Relaxed structures from a DFT study of Bi on Ir's site at the 1/2⟨110⟩ edge dislocation in Ir (Fm-3m)

They can include metastable forms and reference structures, such as a clean host or a free molecule. Learned potentials proposed many of the starting structures, and made any amorphous part.

The defect in the dipole's cell (BiIr743), relaxed in PBEsol with the first 502 atoms held:
744
Lattice="42.242 0 0 0.0701 26.5451 2.3458 0 0 9.383" pbc="T T T"
Ir 19.674 1.133 0.743
Ir 2.668 1.22 0.73
Ir 16.853 1.278 0.72
Ir 5.489 1.352 0.706
Ir 8.315 1.439 0.677
Ir 11.181 1.449 0.669
Ir 14.026 1.4 0.69
Ir 28.224 7.383 0.734
Ir 30.926 7.353 0.733
Ir 33.63 7.372 0.733
Ir 36.332 7.435 0.734
Ir 25.526 7.457 0.736
Ir 39.026 7.532 0.736
Ir 22.84 7.565 0.741
Ir 41.702 7.654 0.747
Ir 33.708 0.748 0.805
Ir 36.507 0.834 0.788
Ir 39.303 0.955 0.769
Ir 42.103 1.085 0.75
Ir 20.177 7.7 0.76
Ir 2.107 7.796 0.775
Ir 17.555 7.863 0.803
Ir 4.707 7.96 0.83
Ir 7.276 8.044 0.896
Ir 9.841 8.022 0.949
Ir 12.414 8.031 0.931
Ir 14.977 8.009 0.867
Ir 6.8 3.602 1.431
Ir 9.733 3.622 1.377
Ir 12.665 3.618 1.392
Ir 26.747 3.003 1.547
Ir 23.969 3.109 1.533
Ir 37.836 3.08 1.538
Ir 21.181 3.238 1.515
Ir 40.616 3.198 1.523
Ir 1.162 3.329 1.503
Ir 18.383 3.382 1.49
Ir 3.962 3.468 1.474
Ir 15.565 3.534 1.456
Ir 34.949 9.616 1.505
Ir 37.622 9.698 1.511
Ir 40.283 9.813 1.522
Ir 0.686 9.95 1.541
Ir 40.096 16.521 1.542
Ir 29.52 2.937 1.554
Ir 32.292 2.931 1.555
Ir 35.063 2.984 1.55
Ir 18.97 10.005 1.554
Ir 3.313 10.1 1.57
Ir 5.931 10.223 1.606
Ir 13.737 10.248 1.623
Ir 16.351 10.158 1.589
Ir 8.541 10.271 1.633
Ir 11.137 10.272 1.638
Ir 0.492 16.664 1.564
Ir 3.149 16.787 1.577
Ir 5.818 16.881 1.584
Ir 8.494 16.936 1.588
Ir 11.169 16.945 1.59
Ir 13.844 16.908 1.586
Ir 8.284 5.759 2.011
Ir 11.192 5.761 1.983
Ir 14.15 5.728 2.069
Ir 17.116 5.632 2.23
Ir 5.264 5.703 2.182
Ir 30.916 5.138 2.314
Ir 25.435 5.249 2.306
Ir 28.178 5.171 2.312
Ir 33.652 5.159 2.313
Ir 36.393 5.227 2.308
Ir 39.138 5.327 2.3
Ir 22.684 5.359 2.296
Ir 41.892 5.447 2.288
Ir 19.923 5.49 2.277
Ir 2.424 5.579 2.26
Ir 36.253 11.873 2.282
Ir 38.904 11.98 2.296
Ir 41.544 12.115 2.315
Ir 1.937 12.261 2.339
Ir 38.68 18.671 2.3
Ir 41.312 18.822 2.337
Ir 40.864 25.39 2.347
Ir 1.424 25.523 2.329
Ir 4.221 25.648 2.309
Ir 18.241 25.573 2.321
Ir 7.017 25.749 2.291
Ir 15.44 25.696 2.301
Ir 9.823 25.798 2.282
Ir 12.638 25.779 2.285
Ir 17.726 12.317 2.352
Ir 4.569 12.395 2.368
Ir 15.094 12.433 2.383
Ir 7.204 12.476 2.398
Ir 9.835 12.503 2.415
Ir 12.462 12.49 2.409
Ir 1.739 18.95 2.353
Ir 4.428 19.056 2.357
Ir 7.128 19.131 2.358
Ir 15.235 19.091 2.356
Ir 9.832 19.166 2.358
Ir 12.534 19.152 2.358
Ir 38.052 25.254 2.368
Ir 6.901 1.404 3.036
Ir 12.611 1.437 3.022
Ir 9.741 1.451 3.015
Ir 35.109 0.785 3.143
Ir 37.904 0.892 3.124
Ir 40.702 1.019 3.105
Ir 1.263 1.153 3.086
Ir 18.266 1.205 3.077
Ir 4.078 1.289 3.065
Ir 15.44 1.345 3.052
Ir 26.874 7.415 3.08
Ir 29.575 7.362 3.079
Ir 32.278 7.357 3.079
Ir 34.981 7.399 3.079
Ir 24.181 7.507 3.083
Ir 37.68 7.48 3.08
Ir 21.505 7.63 3.094
Ir 40.367 7.59 3.086
Ir 0.788 7.722 3.104
Ir 18.86 7.777 3.123
Ir 3.413 7.877 3.145
Ir 37.529 14.145 3.074
Ir 40.161 14.284 3.102
Ir 0.554 14.429 3.126
Ir 3.196 14.561 3.144
Ir 16.465 14.604 3.149
Ir 0.226 21.094 3.146
Ir 2.979 21.211 3.135
Ir 5.723 21.307 3.128
Ir 13.938 21.339 3.125
Ir 8.463 21.368 3.123
Ir 11.2 21.38 3.123
Ir 16.264 7.949 3.179
Ir 5.994 8.019 3.209
Ir 13.695 8.034 3.247
Ir 5.849 14.661 3.157
Ir 8.505 14.715 3.168
Ir 11.159 14.723 3.171
Ir 13.813 14.687 3.163
Ir 39.701 20.963 3.17
Ir 8.557 8.041 3.273
Ir 11.129 8.018 3.297
Ir 8.262 3.624 3.741
Ir 11.193 3.619 3.722
Ir 19.783 3.308 3.849
Ir 2.56 3.398 3.836
Ir 5.374 3.54 3.803
Ir 16.979 3.456 3.82
Ir 14.134 3.597 3.773
Ir 33.611 9.59 3.849
Ir 30.906 2.926 3.9
Ir 28.134 2.964 3.897
Ir 33.677 2.951 3.899
Ir 36.449 3.028 3.89
Ir 25.36 3.052 3.886
Ir 39.225 3.137 3.877
Ir 22.576 3.172 3.871
Ir 42.009 3.262 3.859
Ir 36.286 9.652 3.853
Ir 38.954 9.752 3.861
Ir 20.285 9.927 3.886
Ir 41.608 9.879 3.876
Ir 2.001 10.024 3.9
Ir 17.659 10.085 3.916
Ir 4.623 10.17 3.934
Ir 38.783 16.446 3.872
Ir 41.413 16.594 3.9
Ir 1.818 16.728 3.917
Ir 4.482 16.838 3.927
Ir 7.156 16.914 3.933
Ir 9.832 16.946 3.935
Ir 12.507 16.933 3.934
Ir 15.18 16.873 3.929
Ir 40.962 23.214 3.93
Ir 1.507 23.342 3.911
Ir 4.286 23.459 3.897
Ir 7.058 23.548 3.886
Ir 15.374 23.501 3.892
Ir 9.83 23.593 3.882
Ir 12.601 23.575 3.884
Ir 15.043 10.213 3.953
Ir 7.238 10.257 3.968
Ir 9.84 10.274 3.984
Ir 12.435 10.265 3.979
Ir 38.165 23.075 3.957
Ir 9.744 5.763 4.33
Ir 6.777 5.737 4.43
Ir 12.648 5.752 4.35
Ir 15.676 5.691 4.517
Ir 24.061 5.301 4.647
Ir 37.765 5.274 4.65
Ir 21.305 5.423 4.634
Ir 40.514 5.385 4.641
Ir 1.031 5.513 4.623
Ir 3.833 5.646 4.58
Ir 18.526 5.561 4.604
Ir 37.58 11.921 4.634
Ir 5.619 25.703 4.646
Ir 14.04 25.745 4.637
Ir 8.418 25.781 4.63
Ir 11.232 25.798 4.628
Ir 29.547 5.148 4.66
Ir 32.284 5.142 4.66
Ir 26.807 5.205 4.655
Ir 35.022 5.188 4.657
Ir 40.225 12.045 4.651
Ir 0.62 12.187 4.672
Ir 3.253 12.332 4.699
Ir 5.886 12.443 4.729
Ir 16.41 12.382 4.713
Ir 13.778 12.468 4.744
Ir 39.99 18.75 4.668
Ir 0.401 18.888 4.692
Ir 3.081 19.006 4.701
Ir 5.777 19.098 4.703
Ir 13.885 19.127 4.703
Ir 8.48 19.154 4.704
Ir 11.183 19.165 4.704
Ir 36.641 25.188 4.726
Ir 39.46 25.323 4.703
Ir 42.266 25.457 4.684
Ir 2.823 25.587 4.665
Ir 16.84 25.638 4.656
Ir 8.52 12.495 4.755
Ir 11.148 12.501 4.761
Ir 19.675 1.132 5.434
Ir 42.103 1.085 5.442
Ir 2.668 1.22 5.422
Ir 16.853 1.279 5.411
Ir 5.489 1.353 5.398
Ir 8.315 1.439 5.369
Ir 11.181 1.449 5.36
Ir 14.027 1.4 5.381
Ir 28.224 7.383 5.425
Ir 30.926 7.353 5.424
Ir 33.63 7.372 5.425
Ir 36.332 7.435 5.425
Ir 25.526 7.457 5.427
Ir 39.026 7.532 5.428
Ir 22.84 7.565 5.433
Ir 41.702 7.653 5.439
Ir 38.845 14.211 5.434
Ir 33.708 0.748 5.496
Ir 36.507 0.834 5.479
Ir 39.303 0.955 5.46
Ir 20.177 7.7 5.451
Ir 2.107 7.796 5.467
Ir 17.555 7.863 5.494
Ir 4.706 7.96 5.521
Ir 41.478 14.357 5.46
Ir 1.874 14.498 5.481
Ir 4.521 14.617 5.497
Ir 7.177 14.694 5.509
Ir 9.832 14.725 5.517
Ir 12.485 14.711 5.514
Ir 15.139 14.652 5.502
Ir 38.296 20.897 5.538
Ir 41.089 21.03 5.501
Ir 1.604 21.155 5.486
Ir 4.352 21.263 5.477
Ir 7.094 21.343 5.471
Ir 15.309 21.3 5.474
Ir 9.832 21.38 5.468
Ir 12.568 21.366 5.469
Ir 7.276 8.044 5.588
Ir 9.841 8.022 5.641
Ir 12.414 8.031 5.622
Ir 14.977 8.009 5.559
Ir 15.564 3.534 6.148
Ir 6.8 3.602 6.122
Ir 9.733 3.622 6.068
Ir 12.665 3.618 6.084
Ir 29.52 2.937 6.245
Ir 32.292 2.931 6.246
Ir 26.747 3.003 6.238
Ir 35.063 2.984 6.241
Ir 23.969 3.109 6.225
Ir 37.836 3.08 6.229
Ir 21.181 3.238 6.207
Ir 40.616 3.198 6.214
Ir 1.162 3.329 6.194
Ir 18.384 3.381 6.181
Ir 3.962 3.468 6.166
Ir 34.949 9.616 6.197
Ir 37.622 9.698 6.203
Ir 40.283 9.813 6.213
Ir 0.686 9.95 6.232
Ir 18.97 10.005 6.245
Ir 40.096 16.521 6.234
Ir 2.897 23.403 6.249
Ir 16.763 23.449 6.244
Ir 5.673 23.508 6.236
Ir 13.988 23.544 6.232
Ir 8.444 23.577 6.229
Ir 11.215 23.592 6.228
Ir 3.313 10.1 6.262
Ir 5.931 10.223 6.298
Ir 13.737 10.248 6.314
Ir 16.351 10.158 6.28
Ir 8.541 10.271 6.324
Ir 11.137 10.272 6.33
Ir 0.492 16.664 6.256
Ir 3.149 16.787 6.269
Ir 5.818 16.881 6.276
Ir 8.494 16.936 6.28
Ir 11.169 16.945 6.281
Ir 13.844 16.908 6.277
Ir 39.565 23.145 6.288
Ir 0.115 23.28 6.266
Ir 8.284 5.759 6.702
Ir 11.192 5.761 6.675
Ir 14.15 5.728 6.76
Ir 17.116 5.632 6.922
Ir 5.264 5.703 6.873
Ir 30.916 5.138 7.006
Ir 25.435 5.249 6.998
Ir 28.178 5.17 7.004
Ir 33.652 5.159 7.005
Ir 36.393 5.227 7
Ir 39.138 5.327 6.992
Ir 22.684 5.359 6.987
Ir 41.892 5.447 6.98
Ir 19.923 5.49 6.968
Ir 2.424 5.579 6.952
Ir 36.253 11.873 6.973
Ir 38.904 11.98 6.988
Ir 41.544 12.115 7.006
Ir 1.936 12.261 7.031
Ir 17.726 12.317 7.043
Ir 38.68 18.671 6.992
Ir 41.312 18.822 7.029
Ir 1.739 18.95 7.044
Ir 4.428 19.056 7.048
Ir 7.128 19.131 7.049
Ir 15.235 19.091 7.048
Ir 9.832 19.166 7.05
Ir 12.534 19.152 7.049
Ir 40.864 25.39 7.039
Ir 1.424 25.523 7.02
Ir 4.221 25.648 7.001
Ir 18.241 25.573 7.013
Ir 7.017 25.749 6.983
Ir 15.441 25.696 6.992
Ir 9.823 25.798 6.973
Ir 12.638 25.779 6.977
Ir 4.569 12.395 7.059
Ir 15.094 12.433 7.075
Ir 7.204 12.476 7.089
Ir 9.835 12.503 7.106
Ir 12.462 12.49 7.101
Ir 38.052 25.254 7.06
Ir 15.44 1.345 7.743
Ir 6.901 1.405 7.728
Ir 12.611 1.437 7.714
Ir 9.741 1.451 7.706
Ir 35.109 0.785 7.834
Ir 37.904 0.892 7.816
Ir 40.702 1.019 7.797
Ir 1.264 1.153 7.778
Ir 18.266 1.205 7.769
Ir 4.078 1.289 7.756
Ir 26.874 7.415 7.772
Ir 29.575 7.362 7.77
Ir 32.278 7.357 7.77
Ir 34.981 7.399 7.771
Ir 24.181 7.507 7.775
Ir 37.68 7.48 7.772
Ir 21.505 7.63 7.786
Ir 40.367 7.59 7.777
Ir 0.788 7.722 7.796
Ir 18.86 7.777 7.815
Ir 3.413 7.877 7.837
Ir 37.529 14.145 7.766
Ir 40.161 14.284 7.794
Ir 0.554 14.429 7.817
Ir 3.196 14.561 7.835
Ir 16.465 14.604 7.841
Ir 5.849 14.661 7.849
Ir 0.226 21.094 7.838
Ir 2.979 21.211 7.827
Ir 5.723 21.307 7.819
Ir 13.938 21.339 7.817
Ir 8.463 21.368 7.815
Ir 11.2 21.38 7.814
Ir 16.264 7.949 7.87
Ir 5.994 8.019 7.9
Ir 13.695 8.034 7.938
Ir 8.505 14.715 7.86
Ir 11.159 14.723 7.863
Ir 13.813 14.687 7.855
Ir 39.701 20.963 7.862
Ir 8.558 8.041 7.964
Ir 11.129 8.018 7.988
Ir 8.262 3.625 8.433
Ir 11.194 3.619 8.413
Ir 19.783 3.308 8.541
Ir 2.56 3.398 8.527
Ir 5.374 3.54 8.494
Ir 16.979 3.456 8.511
Ir 14.134 3.597 8.465
Ir 33.611 9.59 8.54
Ir 36.286 9.652 8.545
Ir 30.906 2.926 8.592
Ir 28.134 2.964 8.589
Ir 33.677 2.951 8.591
Ir 36.449 3.028 8.582
Ir 25.359 3.052 8.578
Ir 39.225 3.137 8.568
Ir 22.576 3.172 8.562
Ir 42.009 3.262 8.551
Ir 38.954 9.752 8.553
Ir 20.285 9.927 8.577
Ir 41.608 9.879 8.567
Ir 2.001 10.024 8.591
Ir 17.659 10.085 8.608
Ir 4.623 10.17 8.625
Ir 15.043 10.213 8.644
Ir 38.783 16.446 8.564
Ir 41.413 16.594 8.592
Ir 1.818 16.728 8.609
Ir 4.482 16.838 8.619
Ir 7.156 16.914 8.624
Ir 9.832 16.946 8.627
Ir 12.507 16.933 8.625
Ir 15.18 16.873 8.62
Ir 38.165 23.075 8.649
Ir 40.962 23.214 8.622
Ir 1.507 23.342 8.603
Ir 4.286 23.459 8.588
Ir 7.058 23.548 8.577
Ir 15.374 23.501 8.583
Ir 9.83 23.593 8.574
Ir 12.601 23.575 8.575
Ir 7.238 10.257 8.659
Ir 9.84 10.274 8.675
Ir 12.435 10.265 8.671
Ir 9.744 5.764 9.022
Ir 12.648 5.752 9.041
Ir 6.776 5.737 9.122
Ir 15.676 5.691 9.209
Ir 26.807 5.205 9.347
Ir 35.022 5.188 9.348
Ir 24.061 5.301 9.339
Ir 37.765 5.274 9.342
Ir 21.305 5.423 9.326
Ir 40.515 5.385 9.332
Ir 1.031 5.513 9.315
Ir 3.833 5.646 9.271
Ir 18.526 5.561 9.295
Ir 37.58 11.921 9.326
Ir 40.225 12.045 9.342
Ir 16.84 25.638 9.348
Ir 5.619 25.703 9.337
Ir 14.04 25.745 9.329
Ir 8.418 25.781 9.322
Ir 11.232 25.798 9.319
Ir 29.547 5.148 9.351
Ir 32.284 5.142 9.352
Ir 0.62 12.187 9.363
Ir 3.253 12.332 9.39
Ir 5.886 12.443 9.421
Ir 16.41 12.382 9.404
Ir 8.52 12.495 9.446
Ir 13.777 12.468 9.436
Ir 39.99 18.75 9.36
Ir 0.401 18.888 9.384
Ir 3.081 19.006 9.393
Ir 5.777 19.098 9.395
Ir 13.885 19.127 9.395
Ir 8.48 19.154 9.395
Ir 11.183 19.165 9.395
Ir 36.641 25.188 9.417
Ir 39.46 25.323 9.395
Ir 42.266 25.457 9.375
Ir 2.823 25.587 9.356
Ir 11.148 12.501 9.452
Ir 38.845 14.211 10.126
Ir 41.478 14.357 10.152
Ir 1.874 14.498 10.172
Ir 4.521 14.617 10.188
Ir 7.177 14.694 10.201
Ir 9.832 14.725 10.209
Ir 12.485 14.711 10.206
Ir 15.139 14.652 10.194
Ir 38.296 20.897 10.23
Ir 41.089 21.03 10.192
Ir 1.604 21.155 10.178
Ir 4.352 21.263 10.168
Ir 7.094 21.343 10.162
Ir 15.309 21.3 10.166
Ir 9.832 21.38 10.16
Ir 12.568 21.366 10.161
Ir 2.897 23.403 10.941
Ir 16.763 23.449 10.936
Ir 5.673 23.508 10.928
Ir 13.988 23.544 10.924
Ir 8.444 23.577 10.92
Ir 11.215 23.592 10.92
Ir 39.565 23.145 10.979
Ir 0.115 23.28 10.957
Ir 30.907 0.731 0.813
Ir 28.089 0.767 0.8
Ir 25.285 0.859 0.784
Ir 22.482 0.994 0.765
Ir 29.644 16.255 1.448
Ir 26.924 9.631 1.507
Ir 29.598 9.579 1.503
Ir 32.274 9.574 1.502
Ir 24.256 9.723 1.515
Ir 21.603 9.851 1.529
Ir 32.249 16.245 1.45
Ir 27.04 16.25 1.508
Ir 34.856 16.27 1.472
Ir 24.43 16.397 1.512
Ir 37.472 16.372 1.508
Ir 21.802 16.56 1.544
Ir 19.165 16.707 1.566
Ir 16.51 16.826 1.579
Ir 30.955 18.504 2.132
Ir 28.386 18.468 2.214
Ir 33.531 18.471 2.169
Ir 36.095 18.516 2.238
Ir 28.289 11.817 2.271
Ir 30.942 11.793 2.265
Ir 33.596 11.81 2.271
Ir 25.633 11.888 2.285
Ir 22.987 12.012 2.301
Ir 20.353 12.16 2.323
Ir 25.766 18.53 2.314
Ir 23.207 18.709 2.306
Ir 20.577 18.863 2.343
Ir 21.048 25.436 2.342
Ir 17.916 18.993 2.352
Ir 26.702 25.144 2.393
Ir 29.547 25.101 2.423
Ir 32.414 25.085 2.424
Ir 35.238 25.134 2.396
Ir 23.864 25.289 2.366
Ir 29.632 14.025 3.027
Ir 32.26 14.018 3.023
Ir 34.893 14.052 3.043
Ir 26.686 0.805 3.138
Ir 23.889 0.921 3.119
Ir 21.08 1.062 3.1
Ir 26.999 14.049 3.062
Ir 24.366 14.169 3.08
Ir 21.736 14.322 3.107
Ir 19.105 14.476 3.131
Ir 19.428 21.14 3.143
Ir 16.679 21.255 3.133
Ir 29.493 0.739 3.152
Ir 32.314 0.736 3.156
Ir 36.88 20.833 3.231
Ir 24.973 20.861 3.236
Ir 22.188 21.003 3.17
Ir 28.095 20.803 3.4
Ir 30.987 20.765 3.444
Ir 33.873 20.766 3.4
Ir 30.936 9.572 3.847
Ir 30.952 16.246 3.795
Ir 25.735 16.327 3.849
Ir 28.351 16.257 3.82
Ir 33.551 16.25 3.804
Ir 36.164 16.312 3.835
Ir 28.261 9.598 3.851
Ir 25.589 9.67 3.857
Ir 22.928 9.784 3.866
Ir 23.112 16.472 3.875
Ir 20.486 16.636 3.903
Ir 17.84 16.771 3.919
Ir 20.94 23.259 3.926
Ir 18.152 23.391 3.906
Ir 26.569 22.948 3.992
Ir 35.338 22.937 3.995
Ir 23.734 23.115 3.963
Ir 29.551 22.93 4.054
Ir 32.436 22.909 4.056
Ir 27.094 18.516 4.531
Ir 29.683 18.511 4.472
Ir 32.251 18.489 4.484
Ir 34.811 18.479 4.548
Ir 29.617 11.798 4.612
Ir 32.269 11.796 4.612
Ir 34.925 11.835 4.621
Ir 24.309 11.943 4.638
Ir 26.961 11.852 4.621
Ir 24.497 18.615 4.618
Ir 37.383 18.586 4.617
Ir 21.668 12.081 4.657
Ir 19.039 12.239 4.682
Ir 21.899 18.788 4.671
Ir 19.254 18.931 4.693
Ir 16.577 19.046 4.7
Ir 25.283 25.209 4.72
Ir 22.452 25.365 4.702
Ir 19.643 25.505 4.677
Ir 28.112 25.108 4.752
Ir 30.983 25.09 4.773
Ir 33.829 25.097 4.757
Ir 28.317 14.037 5.384
Ir 30.946 14.02 5.365
Ir 33.577 14.028 5.376
Ir 25.68 14.11 5.413
Ir 36.212 14.091 5.403
Ir 23.048 14.239 5.435
Ir 30.908 0.732 5.503
Ir 28.088 0.764 5.493
Ir 25.288 0.858 5.476
Ir 22.487 0.989 5.454
Ir 20.42 14.4 5.466
Ir 17.785 14.544 5.486
Ir 23.578 20.93 5.53
Ir 20.803 21.073 5.499
Ir 18.055 21.2 5.484
Ir 26.623 20.823 5.721
Ir 35.397 20.793 5.661
Ir 29.547 20.794 5.76
Ir 32.419 20.759 5.784
Ir 32.252 16.244 6.143
Ir 26.924 9.631 6.198
Ir 29.6 9.578 6.193
Ir 32.273 9.576 6.193
Ir 24.255 9.721 6.206
Ir 21.603 9.852 6.221
Ir 29.655 16.247 6.153
Ir 27.048 16.295 6.176
Ir 34.858 16.271 6.163
Ir 24.42 16.386 6.205
Ir 37.473 16.372 6.199
Ir 21.802 16.559 6.238
Ir 19.166 16.707 6.258
Ir 16.511 16.826 6.27
Ir 25.171 23.013 6.315
Ir 36.76 23.004 6.318
Ir 22.336 23.185 6.286
Ir 19.547 23.327 6.262
Ir 30.994 22.924 6.403
Ir 33.901 22.905 6.375
Ir 28.058 22.96 6.366
Ir 28.41 18.536 6.758
Ir 30.961 18.495 6.814
Ir 25.799 18.532 6.857
Ir 33.534 18.474 6.858
Ir 36.097 18.517 6.93
Ir 28.287 11.812 6.962
Ir 30.94 11.797 6.957
Ir 33.597 11.809 6.961
Ir 25.634 11.882 6.975
Ir 22.988 12.015 6.994
Ir 20.353 12.158 7.014
Ir 23.228 18.709 6.992
Ir 20.584 18.863 7.027
Ir 17.919 18.993 7.044
Ir 21.048 25.435 7.034
Ir 29.549 25.099 7.114
Ir 32.411 25.085 7.111
Ir 35.238 25.135 7.087
Ir 26.698 25.151 7.085
Ir 23.872 25.28 7.053
Ir 29.638 14.008 7.716
Ir 32.264 14.013 7.714
Ir 27.001 14.065 7.737
Ir 34.895 14.052 7.734
Ir 29.493 0.738 7.845
Ir 32.319 0.741 7.85
Ir 26.688 0.802 7.832
Ir 23.886 0.922 7.811
Ir 21.08 1.062 7.79
Ir 24.359 14.149 7.765
Ir 21.734 14.321 7.798
Ir 19.105 14.475 7.822
Ir 19.429 21.139 7.834
Ir 16.679 21.255 7.824
Ir 24.952 20.849 7.887
Ir 36.883 20.834 7.923
Ir 22.186 21.001 7.866
Ir 28.213 20.898 8.044
Ir 30.988 20.762 8.14
Ir 33.884 20.769 8.089
Ir 28.261 9.598 8.542
Ir 30.936 9.571 8.538
Ir 25.589 9.671 8.548
Ir 28.358 16.219 8.495
Ir 30.956 16.236 8.485
Ir 33.555 16.246 8.494
Ir 25.724 16.28 8.527
Ir 36.165 16.314 8.527
Ir 22.927 9.781 8.557
Ir 23.112 16.47 8.564
Ir 20.484 16.633 8.593
Ir 17.839 16.772 8.611
Ir 23.747 23.109 8.644
Ir 20.942 23.258 8.619
Ir 18.153 23.39 8.598
Ir 26.568 22.943 8.689
Ir 32.435 22.91 8.745
Ir 35.343 22.938 8.687
Ir 29.611 22.96 8.769
Ir 29.704 18.481 9.17
Ir 32.252 18.484 9.177
Ir 34.805 18.478 9.238
Bi 27.09 18.685 9.205
Ir 29.616 11.796 9.305
Ir 32.27 11.795 9.304
Ir 34.925 11.835 9.313
Ir 24.308 11.94 9.331
Ir 26.96 11.851 9.313
Ir 21.667 12.082 9.349
Ir 24.474 18.596 9.336
Ir 37.383 18.588 9.309
Ir 19.038 12.239 9.374
Ir 21.894 18.789 9.361
Ir 19.261 18.931 9.385
Ir 16.577 19.047 9.392
Ir 28.113 25.103 9.442
Ir 33.829 25.098 9.448
Ir 25.283 25.213 9.412
Ir 22.454 25.362 9.389
Ir 19.644 25.505 9.368
Ir 30.999 25.106 9.47
Ir 28.318 14.032 10.076
Ir 30.947 14.014 10.059
Ir 33.576 14.03 10.069
Ir 25.682 14.107 10.103
Ir 36.212 14.091 10.095
Ir 23.051 14.242 10.13
Ir 20.422 14.401 10.158
Ir 17.785 14.544 10.178
Ir 23.591 20.934 10.226
Ir 20.8 21.073 10.19
Ir 18.054 21.199 10.174
Ir 35.395 20.792 10.352
Ir 29.544 20.778 10.472
Ir 32.427 20.758 10.469
Ir 26.532 20.928 10.48
Ir 36.759 23.004 11.011
Ir 25.114 23.054 11.013
Ir 22.334 23.186 10.975
Ir 19.547 23.327 10.954
Ir 28.111 22.944 11.076
Ir 30.997 22.921 11.107
Ir 33.899 22.906 11.065
